Relaxed structures: P4/mmm FePt(100) on Cc Cu2SnS3(010)

4 cells of FePt(100) on 1 of Cu2SnS3(010), with [02-1] along [100]; the film is strained by +2.9% and −0.8% in the plane and −1.2% along its normal. The learned potential PET-MAD placed the film on the substrate, for up to three pairs of terminations. DFT then relaxed up to 6 Å on each side of the interface, with the rest of the substrate held and the rest of the film rigid, and the same atoms of each slab alone.

The interface (16 Cu, 20 Fe, 20 Pt, 24 S and 8 Sn atoms), relaxed in r2SCAN+rVV10:
88
Lattice="6.6126 0 0 2.2248 6.2501 0 0 0 50.4" pbc="T T F"
S 6.773 2.388 7.749
S 4.476 5.657 7.693
Cu 0.351 0.284 8.425
Sn 4.722 3.401 8.37
Cu 7.722 3.141 9.695
S 7.672 5.451 9.664
Cu 5.477 6.211 9.688
S 3.245 2.287 9.893
S 6.593 2.453 11.616
Sn 2.301 6.194 11.574
Cu 4.387 3.19 11.671
S 4.591 5.476 11.681
Cu 3.283 0.071 13.577
S 3.483 2.352 13.615
Sn 1.195 3.088 13.711
S 7.705 5.59 13.676
S 4.395 5.463 15.379
Cu 0.053 0.058 15.523
Cu 4.472 3.183 15.494
S 6.589 2.338 15.638
S 3.286 2.465 17.341
Sn 5.614 6.213 17.305
Cu 7.702 3.196 17.44
S 7.902 5.477 17.402
Cu 6.589 0.071 19.31
S 6.789 2.352 19.348
Sn 4.502 3.088 19.444
S 4.399 5.59 19.409
S 7.702 5.463 21.112
Cu 1.166 3.183 21.227
Cu 3.36 0.058 21.256
S 3.283 2.338 21.37
Sn 2.308 6.213 23.038
S 6.592 2.465 23.073
S 4.595 5.477 23.134
Cu 4.396 3.196 23.172
S 3.464 2.335 25.036
Cu 3.278 0.072 25.05
S 7.674 5.581 25.114
Sn 1.181 3.076 25.216
S 4.382 5.471 26.819
Cu 0.072 0.096 26.889
Cu 4.451 3.212 26.871
S 6.543 2.349 27.158
S 3.332 2.468 28.718
S 7.817 5.497 28.711
Cu 7.541 3.028 29.106
Sn 5.173 6.045 29.058
Fe 0.191 0.226 30.541
Fe 4.659 3.281 30.545
Fe 2.535 1.9 30.746
Fe 7.016 4.931 30.742
Pt 6.883 2.568 31.727
Pt 4.677 5.685 31.754
Pt 4.682 1.009 31.853
Pt 2.503 4.146 31.881
Fe 0.252 0.223 33.189
Fe 2.471 1.784 33.233
Fe 4.677 3.336 33.189
Fe 6.888 4.911 33.23
Pt 4.668 1 34.543
Pt 6.873 2.561 34.498
Pt 4.681 5.686 34.498
Pt 2.474 4.126 34.551
Fe 0.255 0.218 35.859
Fe 2.465 1.781 35.859
Fe 4.674 3.343 35.859
Fe 6.883 4.906 35.859
Pt 4.666 1 37.206
Pt 6.876 2.562 37.206
Pt 2.472 4.125 37.206
Pt 4.682 5.687 37.206
Fe 0.255 0.218 38.553
Fe 2.465 1.781 38.553
Fe 4.674 3.343 38.553
Fe 6.883 4.906 38.553
Pt 4.666 1 39.901
Pt 6.876 2.562 39.901
Pt 2.472 4.125 39.901
Pt 4.682 5.687 39.901
Fe 0.255 0.218 41.248
Fe 2.465 1.781 41.248
Fe 4.674 3.343 41.248
Fe 6.883 4.906 41.248
Pt 4.666 1 42.595
Pt 6.876 2.562 42.595
Pt 2.472 4.125 42.595
Pt 4.682 5.687 42.595

The strained slab of P4/mmm FePt(100) alone (20 Fe and 20 Pt atoms), relaxed in r2SCAN+rVV10:
40
Lattice="6.6126 0 0 2.2248 6.2501 0 0 0 25.6" pbc="T T F"
Fe 0.352 0.298 7.003
Fe 2.561 1.86 7.003
Fe 4.771 3.423 7.003
Fe 6.98 4.985 7.003
Pt 4.763 1.079 8.017
Pt 6.972 2.642 8.017
Pt 2.569 4.204 8.017
Pt 4.779 5.767 8.017
Fe 0.352 0.298 9.446
Fe 2.561 1.86 9.446
Fe 4.771 3.423 9.446
Fe 6.98 4.985 9.446
Pt 4.763 1.079 10.778
Pt 6.972 2.642 10.778
Pt 2.569 4.204 10.778
Pt 4.778 5.767 10.778
Fe 0.352 0.298 12.126
Fe 2.561 1.86 12.126
Fe 4.771 3.423 12.126
Fe 6.98 4.985 12.126
Pt 4.763 1.079 13.474
Pt 6.972 2.642 13.474
Pt 2.569 4.204 13.474
Pt 4.778 5.767 13.474
Fe 0.352 0.298 14.821
Fe 2.561 1.86 14.821
Fe 4.771 3.423 14.821
Fe 6.98 4.985 14.821
Pt 4.763 1.079 16.168
Pt 6.972 2.642 16.168
Pt 2.569 4.204 16.168
Pt 4.778 5.767 16.168
Fe 0.352 0.298 17.516
Fe 2.561 1.86 17.516
Fe 4.771 3.423 17.516
Fe 6.98 4.985 17.516
Pt 4.763 1.079 18.863
Pt 6.972 2.642 18.863
Pt 2.569 4.204 18.863
Pt 4.778 5.767 18.863

The interface (16 Cu, 20 Fe, 20 Pt, 24 S and 8 Sn atoms), relaxed in r2SCAN+rVV10:
88
Lattice="6.6126 0 0 2.2248 6.2501 0 0 0 50.4" pbc="T T F"
S 7.853 5.85 7.353
Cu 5.997 5.852 8.339
Sn 6.596 0.063 9.433
S 6.681 2.545 9.585
S 4.474 5.455 9.752
Cu 4.704 3.302 10.241
S 7.761 5.602 11.649
Cu 5.567 6.237 11.606
S 3.438 2.267 11.693
Sn 1.182 3.097 11.712
S 4.395 5.463 13.393
Cu 0.053 0.058 13.537
Cu 4.472 3.183 13.508
S 6.589 2.338 13.652
Sn 5.614 6.213 15.32
S 3.286 2.465 15.355
S 7.902 5.477 15.416
Cu 7.702 3.196 15.454
Cu 6.589 0.071 17.324
S 6.789 2.352 17.362
S 4.399 5.59 17.423
Sn 4.502 3.088 17.458
S 7.702 5.463 19.126
Cu 1.166 3.183 19.241
Cu 3.36 0.058 19.27
S 3.283 2.338 19.385
S 6.592 2.465 21.088
S 4.595 5.477 21.149
Sn 2.308 6.213 21.052
Cu 4.396 3.196 21.187
Cu 3.283 0.071 23.057
S 3.483 2.352 23.095
Sn 1.195 3.088 23.191
S 7.705 5.59 23.156
S 4.395 5.463 24.859
Cu 0.053 0.058 25.003
Cu 4.472 3.183 24.974
S 6.586 2.32 25.12
S 3.385 2.379 26.715
Cu 1.249 3.165 26.846
S 7.722 5.434 26.79
Sn 5.295 6.098 27.09
S 7.07 1.995 28.763
Cu 8.237 6.199 28.895
Sn 4.323 2.317 29.12
S 3.347 4.646 29.428
Cu 2.184 0.846 29.739
S 6.639 4.914 30.113
Fe 6.732 1.98 31.087
Fe 4.569 0.598 31.23
Fe 2.354 3.625 31.259
Fe 4.54 5.119 31.316
Pt 2.321 1.285 32.371
Pt 4.574 2.815 32.431
Pt 6.803 4.36 32.449
Pt 2.363 5.98 32.465
Fe 4.535 0.476 33.799
Fe 6.755 2.042 33.811
Fe 2.376 3.608 33.83
Fe 4.557 5.167 33.847
Pt 2.346 1.254 35.121
Pt 4.553 2.815 35.141
Pt 6.766 4.375 35.131
Pt 2.353 5.948 35.154
Fe 4.544 0.474 36.474
Fe 6.753 2.036 36.474
Fe 2.35 3.599 36.474
Fe 4.559 5.161 36.474
Pt 2.342 1.255 37.822
Pt 4.551 2.817 37.822
Pt 6.761 4.38 37.822
Pt 2.358 5.942 37.822
Fe 4.544 0.474 39.169
Fe 6.753 2.036 39.169
Fe 2.35 3.599 39.169
Fe 4.559 5.161 39.169
Pt 2.342 1.255 40.516
Pt 4.551 2.817 40.516
Pt 6.761 4.38 40.516
Pt 2.358 5.942 40.516
Fe 4.544 0.474 41.864
Fe 6.753 2.036 41.864
Fe 2.35 3.599 41.864
Fe 4.559 5.161 41.864
Pt 2.342 1.255 43.211
Pt 4.551 2.817 43.211
Pt 6.761 4.38 43.211
Pt 2.358 5.942 43.211

The interface (16 Cu, 20 Fe, 20 Pt, 24 S and 8 Sn atoms), relaxed in r2SCAN+rVV10:
88
Lattice="6.6126 0 0 2.2248 6.2501 0 0 0 50.4" pbc="T T F"
S 6.773 2.388 7.643
S 4.476 5.657 7.586
Cu 0.351 0.284 8.319
Sn 4.722 3.401 8.264
Cu 7.722 3.141 9.589
S 7.672 5.451 9.557
Cu 5.477 6.211 9.582
S 3.245 2.287 9.787
S 6.593 2.453 11.51
Sn 2.301 6.194 11.468
Cu 4.387 3.19 11.565
S 4.591 5.476 11.574
Cu 3.283 0.071 13.471
S 3.483 2.352 13.509
Sn 1.195 3.088 13.605
S 7.705 5.59 13.57
S 4.395 5.463 15.273
Cu 0.053 0.058 15.417
Cu 4.472 3.183 15.388
S 6.589 2.338 15.531
S 3.286 2.465 17.234
Sn 5.614 6.213 17.199
Cu 7.702 3.196 17.334
S 7.902 5.477 17.295
Cu 6.589 0.071 19.204
S 6.789 2.352 19.242
Sn 4.502 3.088 19.338
S 4.399 5.59 19.303
S 7.702 5.463 21.006
Cu 3.36 0.058 21.15
Cu 1.166 3.183 21.12
S 3.283 2.338 21.264
Sn 2.308 6.213 22.932
S 6.592 2.465 22.967
S 4.595 5.477 23.028
Cu 4.396 3.196 23.066
Cu 3.271 0.071 24.947
S 3.465 2.33 24.928
S 7.673 5.595 25.004
Sn 1.175 3.081 25.129
Cu 4.511 3.2 26.749
S 4.34 5.451 26.683
Cu 0.08 0.163 26.787
S 6.595 2.395 27.122
S 3.314 2.4 28.496
S 7.73 5.522 28.494
Sn 5.233 6.101 28.881
Cu 1.232 3.268 29.093
Pt 1.524 1.145 30.733
Pt 3.738 2.735 30.72
Pt 5.944 4.265 30.736
Pt 8.183 5.819 30.722
Fe 5.95 1.932 31.999
Fe 1.517 3.473 32.034
Fe 3.739 0.37 32.065
Fe 3.757 5.06 32.059
Pt 1.537 1.167 33.419
Pt 3.756 2.725 33.397
Pt 5.971 4.271 33.42
Pt 8.179 5.843 33.397
Fe 3.746 0.375 34.763
Fe 5.944 1.929 34.781
Fe 1.557 3.503 34.777
Fe 3.755 5.058 34.774
Pt 1.537 1.151 36.094
Pt 3.746 2.713 36.094
Pt 5.955 4.276 36.094
Pt 8.165 5.838 36.094
Fe 3.738 0.369 37.441
Fe 5.948 1.932 37.441
Fe 1.544 3.494 37.441
Fe 3.754 5.057 37.441
Pt 1.537 1.151 38.789
Pt 3.746 2.713 38.789
Pt 5.955 4.276 38.789
Pt 8.165 5.838 38.789
Fe 3.738 0.369 40.136
Fe 5.948 1.932 40.136
Fe 1.544 3.494 40.136
Fe 3.754 5.057 40.136
Pt 1.537 1.151 41.484
Pt 3.746 2.713 41.484
Pt 5.955 4.276 41.484
Pt 8.165 5.838 41.484
Fe 3.738 0.369 42.831
Fe 5.948 1.932 42.831
Fe 1.544 3.494 42.831
Fe 3.754 5.057 42.831

The strained slab of P4/mmm FePt(100) alone (20 Fe and 20 Pt atoms), relaxed in r2SCAN+rVV10:
40
Lattice="6.6126 0 0 2.2248 6.2501 0 0 0 25.6" pbc="T T F"
Pt 1.499 1.131 6.807
Pt 3.708 2.693 6.807
Pt 5.918 4.256 6.807
Pt 8.127 5.819 6.807
Fe 3.701 0.35 8.064
Fe 5.91 1.912 8.064
Fe 1.507 3.475 8.064
Fe 3.716 5.037 8.064
Pt 1.499 1.131 9.46
Pt 3.708 2.694 9.46
Pt 5.918 4.256 9.46
Pt 8.127 5.819 9.46
Fe 3.701 0.35 10.815
Fe 5.911 1.913 10.815
Fe 1.508 3.475 10.815
Fe 3.717 5.038 10.815
Pt 1.501 1.132 12.126
Pt 3.71 2.695 12.126
Pt 5.919 4.257 12.126
Pt 8.129 5.82 12.126
Fe 3.702 0.351 13.474
Fe 5.912 1.914 13.474
Fe 1.508 3.476 13.474
Fe 3.718 5.039 13.474
Pt 1.501 1.132 14.821
Pt 3.71 2.695 14.821
Pt 5.919 4.257 14.821
Pt 8.129 5.82 14.821
Fe 3.702 0.351 16.168
Fe 5.912 1.914 16.168
Fe 1.508 3.476 16.168
Fe 3.718 5.039 16.168
Pt 1.501 1.132 17.516
Pt 3.71 2.695 17.516
Pt 5.919 4.257 17.516
Pt 8.129 5.82 17.516
Fe 3.702 0.351 18.863
Fe 5.912 1.914 18.863
Fe 1.508 3.476 18.863
Fe 3.718 5.039 18.863
